Relaxed structures: amorphous Si38Ge31Se31

A learned potential made each cell by melting and quenching, and DFT then relaxed it at 0 K.

A cell of the glass, with its volume free (31 Ge, 31 Se and 38 Si atoms), relaxed in r2SCAN+rVV10:
100
Lattice="13.3655 0 0 0 13.3655 0 0 0 13.3655" pbc="T T T"
Si 8.674 11.104 0.126
Si 6.234 7.978 0.174
Se 3.941 2.941 0.428
Si 11.282 7.045 0.397
Si 4.106 5.215 0.51
Si 9.27 5.92 0.659
Ge 9.518 13.333 0.704
Si 2.486 8.356 0.786
Ge 9.893 3.6 1.037
Si 12.326 3.774 1.303
Se 11.952 12.473 1.281
Se 11.495 9.154 1.355
Se 12.868 5.964 1.695
Si 8.066 7.686 1.683
Si 4.561 8.133 1.728
Se 2.469 13.045 1.712
Si 9.322 9.683 1.857
Si 0.371 0.251 2.402
Se 4.215 6.018 2.64
Se 1.169 8.549 2.564
Se 6.223 0.215 2.682
Si 8.48 0.612 2.798
Si 13.36 2.497 2.995
Se 4.728 9.903 3.082
Ge 8.883 3.004 3.202
Se 1.975 3.564 3.379
Se 6.642 3.841 3.395
Se 7.498 7.127 3.768
Se 9.544 10.339 4.067
Si 5.804 1.876 4.248
Si 9.408 12.622 4.398
Ge 0.264 12.788 4.581
Ge 2.59 8.809 4.695
Ge 3.402 2.197 4.813
Ge 6.486 9.144 4.844
Si 11.982 2.423 4.941
Se 0.163 10.449 4.944
Se 10.654 6.148 5.012
Si 10.192 3.866 5.086
Si 11.453 0.133 5.225
Se 1.388 6.558 5.803
Se 4.844 7.379 5.826
Se 3.928 12.123 5.828
Ge 2.149 0.379 5.962
Si 7.093 1.393 6.228
Se 7.909 12.596 6.182
Si 12.572 6.605 6.336
Se 0.132 3.047 6.584
Se 3.945 3.734 6.592
Ge 8.947 2.834 6.896
Se 8.715 8.864 7.106
Si 0.854 10.42 7.144
Si 3.244 10.503 7.322
Si 11.293 12.526 7.316
Si 4.829 8.786 7.612
Ge 12.707 8.625 7.706
Si 12.648 4.811 7.838
Ge 10.561 10.2 7.892
Ge 6.893 10.244 8.163
Ge 9.991 0.961 8.302
Ge 1.385 1.211 8.263
Ge 0.07 12.348 8.408
Ge 6.168 1.689 8.49
Ge 3.756 2.207 8.493
Se 6.676 5.834 8.737
Ge 7.704 3.572 8.897
Si 0.973 7.775 9.385
Ge 3.468 7.962 9.412
Se 3.624 11.558 9.39
Se 12.041 1.919 9.49
Ge 0.992 5.34 9.474
Ge 11.064 4.286 9.72
Se 10.407 7.075 9.685
Ge 3.039 4.013 10.086
Ge 10.164 11.289 10.091
Se 6.628 13.312 10.058
Si 8.113 6.997 10.264
Ge 8.974 0.148 10.415
Ge 4.572 5.977 10.42
Si 7.471 9.239 10.356
Si 12.53 11.334 10.418
Si 9.002 3.689 10.896
Si 3.805 9.794 10.899
Ge 0.017 9.187 11.137
Se 2.777 0.651 11.298
Se 12.766 5.053 11.395
Si 11.191 8.171 11.713
Si 9.383 9.746 11.683
Ge 11.963 1.539 11.843
Si 5.915 9.686 12.01
Si 2.39 2.785 12.123
Si 8.11 5.514 12.059
Ge 12.862 12.726 12.342
Ge 9.597 1.83 12.41
Si 5.845 5.925 12.492
Ge 2.007 9.956 12.452
Si 0.079 3.197 12.66
Se 2.38 6.379 12.786
Ge 1.826 12.424 12.879
Se 6.46 11.634 13.165

A cell of the glass, with its volume free (31 Ge, 31 Se and 38 Si atoms), relaxed in r2SCAN+rVV10:
100
Lattice="13.5193 0 0 0 13.5193 0 0 0 13.5193" pbc="T T T"
Ge 6.494 4.324 0.271
Si 13.161 1.481 0.402
Si 8.813 4.578 0.447
Ge 5.478 6.563 0.452
Ge 11.319 11.916 0.591
Si 7.61 12.512 0.807
Ge 12.599 6.662 0.989
Se 3.967 1.776 1.101
Si 0.519 3.498 1.106
Ge 8.67 8.772 1.054
Se 2.351 9.389 1.103
Si 9.62 2.568 1.339
Ge 2.849 3.928 1.425
Ge 1.64 7.163 1.408
Si 9.307 11.112 1.596
Se 5.707 11.468 1.657
Se 1.635 12.451 1.804
Si 12.928 13.242 1.838
Ge 6.119 2.589 2.005
Ge 8.827 6.351 2.015
Si 7.968 0.997 2.061
Ge 5.393 7.535 2.786
Ge 6.713 9.62 2.815
Ge 2.336 1.147 3.015
Si 12.975 3.89 3.158
Se 12.753 9.913 3.226
Si 10.687 3.299 3.294
Si 12.39 6.155 3.324
Ge 3.102 7.039 3.435
Ge 7.054 5.982 3.742
Ge 3.509 4.586 3.755
Si 10.196 5.572 3.828
Ge 9.336 11.514 3.952
Ge 5.847 3.851 4.106
Si 12.345 13.455 4.097
Si 8.601 0.272 4.225
Se 3.994 0.068 4.422
Si 13.119 8.007 4.529
Si 10.57 1.444 4.714
Si 11.594 11.301 4.669
Se 7.784 9.995 4.904
Ge 1.854 8.113 5.205
Ge 0.216 3.14 5.311
Se 8.742 6.257 5.469
Si 0.367 0.739 5.672
Si 2.361 4.026 5.759
Se 7.11 0.226 5.931
Si 2.629 0.353 6.221
Ge 6.672 2.572 6.163
Se 11.762 7.912 6.335
Se 12.031 4.256 6.626
Ge 2.32 6.226 6.652
Se 5.851 7.755 6.693
Si 10.709 2.418 6.873
Ge 1.67 9.767 6.974
Si 11.576 11.365 7.012
Si 3.114 2.429 7.311
Se 9.436 11.419 7.511
Si 8.55 3.178 7.579
Si 12.878 9.526 7.566
Si 2.477 11.958 7.597
Si 12.826 13.302 7.574
Si 4.187 7.053 7.875
Se 5.225 2.37 8.08
Se 0.757 6.181 8.438
Se 8.015 5.171 8.575
Se 11.434 1.192 8.698
Se 4.269 10.874 8.785
Ge 2.836 8.768 8.926
Se 0.917 12.577 9.136
Se 1.868 2.714 9.264
Se 8.287 1.825 9.441
Se 4.406 5.594 9.647
Si 2.204 4.953 9.748
Se 11.379 6.913 9.681
Si 12.735 8.771 9.783
Se 7.271 11.945 10.425
Si 7.903 3.837 10.464
Se 7.983 8.04 10.677
Se 11.608 10.591 10.661
Si 1.314 8.279 10.818
Si 5.193 11.365 10.977
Ge 11.771 3.572 11.325
Si 9.931 7.088 11.427
Se 5.963 3.367 11.667
Ge 9.664 4.768 11.791
Si 1.484 5.932 11.752
Se 0.595 0.654 12.007
Se 4.842 9.352 11.97
Se 4.082 13.076 12.002
Ge 7.729 0.178 12.17
Se 10.36 13.389 12.313
Ge 1.15 9.913 12.638
Ge 6.885 8.291 12.758
Si 12.229 10.133 12.81
Ge 1.897 12.339 12.794
Si 13.141 4.917 12.929
Si 11.067 1.999 13.08
Ge 3.165 5.86 13.438
Ge 10.943 8.182 13.388

A cell of the glass, with its volume free (31 Ge, 31 Se and 38 Si atoms), relaxed in r2SCAN+rVV10:
100
Lattice="13.4172 0 0 0 13.4172 0 0 0 13.4172" pbc="T T T"
Ge 8.428 6.986 0.275
Se 2.048 10.414 0.319
Si 10.6 6.008 0.389
Se 3.544 3.557 0.669
Ge 8.051 9.346 0.82
Se 8.899 12.984 0.809
Si 12.492 7.34 0.855
Se 5.54 9.57 0.95
Se 2.658 0.043 0.972
Si 1.739 2.124 1.031
Ge 9.5 2.495 1.151
Se 0.449 5.673 1.615
Si 2.303 6.948 1.712
Se 10.819 4.409 1.947
Si 7.383 5.856 2.083
Si 5.029 2.609 2.206
Ge 7.314 3.428 2.188
Se 11.612 10.916 2.203
Si 1.739 9.173 2.28
Si 5.574 11.638 2.291
Si 4.343 0.299 2.498
Si 12.819 9.039 2.514
Ge 5.625 7.369 2.639
Si 7.811 12.081 2.639
Se 0.498 2.552 2.901
Ge 13.019 12.956 2.888
Si 8.409 9.881 3.202
Si 3.725 6.114 3.345
Se 7.446 0.463 4.037
Si 4.076 3.843 3.955
Si 2.619 10.209 4.249
Se 8.317 5.998 4.255
Ge 6.442 8.89 4.276
Si 4.927 10.675 4.294
Se 10.628 2.17 4.381
Si 1.368 12.192 4.512
Si 3.175 0.29 4.585
Ge 2.211 2.495 4.577
Si 7.671 3.784 4.674
Si 12.144 8.449 4.698
Se 11.848 6.19 4.82
Ge 10.031 9.526 4.894
Ge 11.699 0.148 5.04
Se 3 6.602 5.546
Ge 5.564 3.827 5.839
Ge 10.112 11.761 5.837
Si 7.941 12.754 6.005
Si 9.294 2.738 6.135
Ge 2.211 8.885 6.255
Ge 5.83 11.689 6.267
Si 6.624 8.03 6.484
Si 4.32 0.048 6.671
Si 1.249 2.623 6.743
Ge 9.023 8.063 6.674
Ge 5.175 6.087 6.776
Si 10.758 6.369 6.823
Si 13.238 8.851 6.807
Ge 0.818 12.404 6.844
Si 12.987 0.997 6.95
Se 0.544 4.777 7.29
Si 8.492 0.951 7.625
Ge 4.973 2.17 7.561
Ge 10.319 4.197 7.721
Ge 5.854 9.851 7.845
Si 12.946 10.832 8.06
Si 2.798 12.335 8.12
Ge 3.437 9.961 8.208
Ge 10.597 11.327 8.189
Se 12.253 7.399 8.316
Ge 2.795 2.407 8.596
Se 8.125 4.857 8.589
Si 2.437 4.738 8.822
Se 4.077 6.354 8.872
Se 9.434 9.188 8.879
Ge 6.77 1.718 9.134
Se 12.706 1.595 9.244
Ge 12.389 4.158 9.344
Si 9.57 13.132 9.386
Si 7.326 9.971 9.674
Se 1.908 9.074 10.082
Ge 0.403 11.198 10.341
Se 2.259 12.753 10.301
Si 7.772 3.472 10.416
Se 5.935 13.333 10.553
Si 7.842 12.044 10.656
Se 1.537 4.934 10.873
Ge 11.04 0.774 10.966
Se 6.267 8.506 11.015
Ge 8.016 6.654 11.238
Ge 2.559 2.672 11.351
Se 10.886 4.983 11.708
Se 6.437 4.704 11.757
Ge 9.655 2.85 11.915
Se 10.683 10.382 12.009
Se 13.164 7.928 12.144
Si 1.93 8.574 12.397
Ge 12.35 12.252 12.379
Se 0.394 2.171 12.653
Si 8.708 11.209 12.75
Se 3.43 7.005 13.087

A cell of the glass, with its volume free (31 Ge, 31 Se and 38 Si atoms), relaxed in r2SCAN+rVV10:
100
Lattice="13.4772 0 0 0 13.4772 0 0 0 13.4772" pbc="T T T"
Se 9.906 5.584 0.117
Si 8.255 4.024 0.222
Ge 0.872 2.468 0.535
Se 0.964 13.395 0.486
Se 6.295 4.844 1.051
Se 9.044 2.24 1.383
Ge 13.322 7.212 1.428
Se 11.131 8.413 1.447
Se 9.163 12.038 1.555
Si 11.505 12.37 1.557
Se 1.14 9.364 1.807
Ge 12.432 10.19 2.258
Se 5.886 0.447 2.38
Se 12.66 2.664 2.417
Se 2.993 3.085 2.442
Se 4.993 10.218 2.566
Ge 12.299 0.432 3.205
Si 6.467 4.017 3.206
Se 2.669 12.608 3.161
Se 8.099 7.713 3.333
Si 4.934 2.259 3.439
Si 8.673 3.225 3.41
Se 4.029 6.791 3.396
Si 6.894 9.613 3.717
Si 8.341 11.442 3.66
Se 10.134 4.951 3.866
Ge 0.337 6.72 3.976
Si 0.999 0.242 4.298
Si 1.616 2.531 4.279
Si 7.079 13.355 4.258
Si 3.903 11.099 4.43
Si 12.112 9.928 4.644
Si 5.543 5.598 4.657
Ge 8.719 1.467 5.025
Si 2.481 7.397 5.014
Si 10.783 0.204 5.077
Ge 10.182 11.308 5.161
Ge 0.697 4.569 5.322
Se 11.894 7.711 5.27
Si 7.18 7.096 5.395
Ge 3.679 2.155 5.477
Ge 2.609 9.654 5.843
Ge 5.455 12.511 5.786
Se 6.293 9.163 5.893
Si 0.334 10.499 6.117
Si 10.051 4.852 6.172
Ge 4.426 4.303 6.305
Ge 0.651 12.817 6.468
Si 2.47 5.677 6.609
Ge 8.574 3.036 6.887
Ge 12.336 4.408 6.949
Si 11.995 0.33 7.041
Si 8.814 6.637 7.087
Ge 4.146 0.513 7.214
Si 9.409 10.891 7.408
Ge 6.303 3.591 7.736
Se 7.144 11.689 7.747
Si 12.1 2.358 8.14
Si 9.605 8.599 8.14
Ge 3.413 10.319 8.125
Si 2.446 12.581 8.084
Se 5.046 7.159 8.182
Si 13.271 9.741 8.287
Ge 1.737 6.746 8.622
Ge 10.772 12.471 8.633
Si 12.915 5.988 8.672
Si 11.79 8.049 8.827
Ge 5.579 1.544 8.876
Ge 9.855 2.532 8.912
Se 2.077 3.052 9.05
Si 6.085 5.449 9.233
Si 1.731 9.088 9.328
Si 8.273 6.161 9.392
Si 7.119 13.267 9.554
Ge 5.238 9.207 9.716
Ge 12.714 11.545 9.724
Si 9.331 0.424 9.847
Ge 0.091 1.913 9.964
Ge 1.073 13.161 9.958
Se 8.394 8.35 10.134
Si 3.894 2.466 10.311
Si 9.358 4.298 10.405
Si 2.808 6.115 10.676
Se 4.678 4.644 11.026
Si 12.748 5.82 10.999
Se 11.864 7.944 11.202
Se 6.446 11.99 11.308
Se 7.683 3.247 11.61
Se 3.916 7.858 11.7
Ge 11.145 4.312 11.944
Ge 1.661 9.209 11.885
Se 12.241 10.974 11.973
Se 9.444 0.186 12.129
Si 2.221 13.054 12.05
Ge 12.573 2.247 12.243
Se 1.223 5.481 12.216
Se 3.331 11.14 12.24
Se 3.6 1.478 12.342
Ge 8.672 11.284 12.259
Ge 11.93 13.263 12.811

A cell of the glass, with its volume free (31 Ge, 31 Se and 38 Si atoms), relaxed in r2SCAN+rVV10:
100
Lattice="13.3915 0 0 0 13.3915 0 0 0 13.3915" pbc="T T T"
Si 2.657 12.354 0.012
Si 2.397 1.275 0.084
Si 4.792 11.371 0.203
Se 6.465 12.831 0.581
Ge 7.671 2.668 0.907
Se 4.234 4.474 0.852
Ge 5.36 1.599 1.015
Ge 12.42 11.168 1.025
Se 2.187 7.623 1.101
Si 11.492 9.002 1.199
Si 9.846 1.625 1.49
Se 5.858 7.867 1.516
Ge 1.327 11.356 1.726
Se 7.897 4.904 1.852
Si 3.907 6.478 1.888
Se 9.355 12.814 1.92
Se 0.342 3.903 1.951
Se 9.311 9.127 2.003
Ge 4.555 9.923 2.129
Si 1.78 2.096 2.243
Se 12.66 7.863 2.858
Si 11.259 11.992 2.92
Ge 2.232 9.319 3.033
Si 1.106 13.262 3.199
Se 10.606 2.793 3.327
Ge 5.062 1.802 3.491
Si 8.683 3.941 3.768
Si 10.072 10.176 3.913
Si 3.057 3.057 3.969
Ge 5.793 10.923 4.02
Ge 3.926 5.455 4.142
Se 12.451 13.386 4.276
Ge 4.619 12.988 4.563
Se 8.432 0.244 4.681
Si 6.771 2.943 4.736
Se 6.914 8.002 4.694
Si 11.689 8.662 4.815
Ge 8.103 11.263 4.934
Se 2.353 12.351 4.943
Se 13.238 5.179 5.52
Ge 9.407 5.414 5.555
Se 2.908 7.187 5.59
Se 1.707 2.326 5.713
Si 5.673 4.761 5.655
Ge 4.985 9.066 5.659
Si 11.453 6.613 5.936
Se 13.295 9.791 6.009
Si 7.237 1.334 6.312
Ge 7.321 6.389 6.387
Ge 5.213 0.172 6.837
Si 8.255 11.23 7.345
Ge 3.407 1.845 7.37
Se 11.456 2.458 7.415
Si 4.403 3.99 7.445
Ge 9.654 4.08 7.586
Ge 2.898 5.859 7.742
Se 9.309 9.206 7.736
Ge 0.407 5.197 7.922
Se 9.844 12.749 7.992
Si 8.003 2.482 8.124
Ge 5.43 9.088 8.178
Ge 6.026 11.636 8.248
Ge 11.947 6.878 8.284
Si 7.511 7.887 8.285
Ge 13.341 8.934 8.294
Ge 6.044 3.401 9.035
Si 12.765 3.213 9.125
Ge 2.235 9.45 9.154
Ge 3.798 7.545 9.321
Se 12.067 10.77 9.343
Si 10.203 5.645 9.39
Si 8.794 0.763 9.469
Ge 2.479 1.295 9.622
Se 3.212 12.384 9.727
Si 0.168 1.252 10.183
Si 8.27 6.697 10.165
Se 6.865 13.041 10.346
Si 11.088 3.923 10.637
Ge 6.844 4.919 10.714
Si 12.985 12.381 10.742
Si 5.905 1.813 10.857
Ge 10.497 9.233 10.877
Si 9.829 2.002 11.181
Ge 4.843 6.295 11.205
Si 1.746 11.687 11.391
Se 1.599 9.437 11.498
Ge 3.624 2.262 11.596
Se 1.229 5.383 11.801
Se 5.379 10.07 11.761
Si 7.722 2.947 11.922
Se 9.522 11.21 11.956
Si 3.378 4.647 12.11
Se 8.219 7.664 12.284
Si 0.161 1.653 12.514
Si 5.92 7.992 12.545
Si 11.436 12.294 12.541
Se 11.781 7.949 12.638
Se 11.26 4.59 12.852
Si 11.215 1.18 12.987
Si 0.015 3.875 13.084

A cell of the glass, with its volume free (31 Ge, 31 Se and 38 Si atoms), relaxed in r2SCAN+rVV10:
100
Lattice="13.3259 0 0 0 13.3259 0 0 0 13.3259" pbc="T T T"
Se 1.076 8.388 0.015
Ge 0.396 3.793 0.06
Ge 3.316 7.62 0.222
Si 10.202 1.663 0.262
Si 4.183 3.916 0.295
Si 12.486 1.76 0.773
Se 7.602 11.753 0.782
Si 10.036 5.367 0.937
Si 9.653 12.795 0.928
Si 0.824 0.029 1.008
Ge 6.243 4.968 1.026
Si 6.883 7.276 1.285
Se 10.348 8.999 1.319
Se 12.287 5.681 1.547
Se 13.195 11.336 1.609
Si 9.355 3.303 1.824
Ge 2.298 3.533 1.762
Si 9.105 7.203 1.992
Se 5.701 1.678 2.255
Si 2.203 1.263 2.637
Ge 7.14 3.512 2.713
Ge 3.394 7.404 2.718
Si 11.802 1.474 2.968
Se 4.594 10.939 3.141
Si 10.288 12.956 3.195
Ge 5.753 7.382 3.347
Ge 2.634 5.208 3.578
Ge 0.951 10.595 3.614
Si 11.749 5.407 3.781
Se 10.574 3.304 3.911
Si 2.995 9.48 3.89
Se 8.37 0.507 4.146
Si 0.423 1.112 4.122
Ge 4.179 1.061 4.072
Se 7.979 10.153 4.241
Ge 9.934 6.993 4.287
Se 13.259 8.46 4.272
Ge 6.517 5.206 4.358
Ge 0.587 5.358 4.948
Ge 11.057 9.163 4.942
Ge 11.08 11.668 5.032
Si 4.96 12.288 5.013
Si 0.107 12.305 5.061
Si 4.354 4.818 5.275
Si 7.356 12.084 5.305
Ge 6.636 8.488 5.351
Se 0.186 2.796 5.715
Ge 8.064 6.502 5.789
Si 4.349 2.607 5.965
Si 2.903 9.441 6.266
Se 6.565 2.207 6.446
Si 3.468 11.658 6.813
Si 4.887 8.481 7.032
Ge 1.351 12.77 7.006
Si 0.886 6.041 7.247
Si 4.523 6.105 7.271
Se 10.71 9.242 7.446
Se 7.952 11.964 7.447
Ge 10.406 11.962 7.469
Se 10.509 1.929 7.554
Si 1 1.716 7.655
Si 1.388 8.288 7.686
Se 8.632 6.028 8.049
Ge 3.151 2.614 8.089
Se 12.181 5.573 8.113
Si 2.722 4.976 8.33
Si 12.805 9.466 8.421
Ge 6.385 5.372 8.655
Ge 6.66 2.874 8.766
Se 5.655 9.561 8.928
Ge 0.442 11.618 8.899
Si 12.364 1.737 9.012
Si 4.142 11.343 9.062
Si 8.89 1.924 9.206
Ge 2.746 7.858 9.702
Se 5.584 13.003 9.698
Si 4.731 1.811 9.774
Se 12.494 13.134 10.227
Ge 1.842 5.582 10.442
Se 8.948 13.261 10.365
Ge 12.622 5.57 10.627
Se 12.296 8.951 10.613
Ge 2.186 11.171 10.575
Se 11.997 3.091 10.757
Ge 5.862 6.192 10.971
Si 1.24 9.006 11.146
Si 9.325 1.971 11.432
Se 8.23 9.183 11.391
Se 1.783 2.133 11.563
Se 9.637 5.403 12.008
Ge 3.674 5.635 12.041
Si 4.08 2.107 12.085
Se 7.127 2.296 12.16
Ge 7.315 4.678 12.238
Ge 2.04 13.09 12.237
Si 6.456 8.14 12.415
Se 10.79 11.613 12.617
Se 4.665 9.525 12.812
Se 4.296 0.063 13.111
Si 9.077 10.248 13.202
